Relaxed crystal structures

Pt2Si (Pnma), relaxed in r2SCAN:
{"group": "Pnma", "cell": {"a": 6.417, "b": 3.699, "c": 7.413}, "sites": [["Pt", "4c", 0.0285, 0.25, 0.1474], ["Pt", "4c", 0.1292, 0.25, 0.5865], ["Si", "4c", 0.2516, 0.25, 0.8834]]}

IrPtSi (Pnma), relaxed in r2SCAN:
{"group": "Pnma", "cell": {"a": 5.893, "b": 3.94, "c": 7.296}, "sites": [["Pt", "4c", 0.0386, 0.25, 0.1743], ["Ir", "4c", 0.1489, 0.25, 0.5724], ["Si", "4c", 0.2498, 0.25, 0.8849]]}

IrPtSi (Pnma), relaxed in r2SCAN:
{"group": "Pnma", "cell": {"a": 7.961, "b": 3.993, "c": 5.638}, "sites": [["Pt", "4c", 0.3782, 0.25, 0.5085], ["Ir", "4c", 0.3715, 0.25, 0.0084], ["Si", "4c", 0.1251, 0.25, 0.266]]}

PtBeSi (Pnma), relaxed in r2SCAN:
{"group": "Pnma", "cell": {"a": 4.101, "b": 3.109, "c": 11.853}, "sites": [["Pt", "4c", -0.024, 0.25, 0.1627], ["Be", "4c", 0.0681, 0.25, 0.6841], ["Si", "4c", 0.2682, 0.25, 0.987]]}

PtBeSi (Pnma), relaxed in r2SCAN:
{"group": "Pnma", "cell": {"a": 8.154, "b": 3.862, "c": 5.035}, "sites": [["Si", "4c", 0.3711, 0.25, 0.5292], ["Be", "4c", 0.3173, 0.25, 0.0589], ["Pt", "4c", 0.0871, 0.25, 0.3215]]}

OsPtSi (Pnma), relaxed in r2SCAN:
{"group": "Pnma", "cell": {"a": 8.079, "b": 3.965, "c": 5.654}, "sites": [["Pt", "4c", 0.3807, 0.25, 0.5155], ["Os", "4c", 0.3675, 0.25, 0.021], ["Si", "4c", 0.1251, 0.25, 0.2778]]}
